Relaxed surfaces of Ba3Ag4Sn4 (Immm)

Miller indices refer to the conventional cell with roughly a = 16.3 Å, b = 7.9 Å, c = 4.9 Å. A slab's termination, or an adsorbate's site, needn't be the most stable one. Unless it was free, the lattice is the bulk crystal's, which may come from another functional.

A (121) slab (16 Ag, 12 Ba and 16 Sn atoms), relaxed in r2SCAN with the first 22 atoms held:
44
Lattice="9.4575 0 0 -3.7075 11.231 0 0 0 26.5196" pbc="T T F"
Ag 0.59 8.067 10.89
Sn 1.078 11.026 11.12
Sn 0.104 1.245 11.36
Ba -0.655 4.826 11.355
Ag 6.775 1.986 11.659
Ba 4.208 9.424 11.765
Ag 5.349 5.63 11.871
Ba 3.321 2.791 12.175
Sn 2.562 6.372 12.169
Sn -2.119 7.821 12.41
Ag -1.631 10.781 12.64
Ag 5.63 0.644 13.879
Sn 6.119 3.604 14.109
Ba 0.679 8.634 14.345
Sn 1.438 5.053 14.35
Ag -1.349 5.794 14.649
Ba -0.208 2.001 14.755
Ag -2.776 9.439 14.861
Ba 4.654 6.599 15.165
Sn 3.895 10.18 15.159
Sn 2.922 0.399 15.4
Ag 3.41 3.358 15.63
Ag -0.909 4.391 8.303
Sn 4.729 8.813 8.302
Ba 7.267 0.916 8.368
Sn -0.343 7.107 8.467
Ba 3.005 5.643 8.594
Ag 2.043 8.965 8.803
Sn 1.078 2.487 8.931
Ba -1.667 10.291 9.003
Ag 3.911 2.098 9.141
Ag 6.445 6.937 9.521
Sn 5.979 3.954 9.589
Sn -1.979 7.471 16.93
Ag 7.012 4.488 16.998
Ag 0.089 9.327 17.379
Ba 5.667 1.134 17.517
Sn 2.922 8.937 17.588
Ag 1.957 2.46 17.716
Ba 0.995 5.782 17.926
Sn 4.343 4.318 18.052
Sn -0.73 2.612 18.218
Ag 4.908 7.034 18.217
Ba -3.267 10.509 18.151

A (011) slab (12 Ag, 9 Ba and 12 Sn atoms), relaxed in r2SCAN with the first 13 atoms held:
33
Lattice="9.1402 0 0 -4.5701 8.28 0 0 0 28.3878" pbc="T T F"
Ba 6.381 2.271 12.096
Ba 1.811 6.009 12.096
Ag 2.996 2.718 12.875
Ag -1.574 5.562 12.875
Sn 3.838 0 13.429
Ba 0.431 0 14.194
Sn 0.431 3.575 14.194
Sn 5.001 4.705 14.194
Sn 6.165 0 14.959
Ag 7.007 2.718 15.513
Ag 2.437 5.562 15.513
Ba 3.622 2.271 16.292
Ba -0.948 6.009 16.292
Ba 0.122 2.527 8.036
Sn 6.63 0.169 8.775
Ag 1.14 5.769 9.009
Ag 5.735 2.915 9.082
Sn 3.146 3.599 9.939
Ba -1.426 8.239 10.011
Sn -1.248 4.69 10.185
Sn 4.247 8.239 10.543
Ag 5.168 5.473 11.06
Ag 0.665 2.589 11.349
Ag 4.768 5.691 17.039
Ag 0.265 2.807 17.328
Sn 1.186 0.041 17.845
Sn 6.68 3.59 18.203
Ba 6.859 0.041 18.377
Sn 2.287 4.681 18.449
Ag -0.302 5.365 19.306
Ag 4.293 2.511 19.379
Sn -1.197 8.111 19.613
Ba 5.311 5.753 20.352
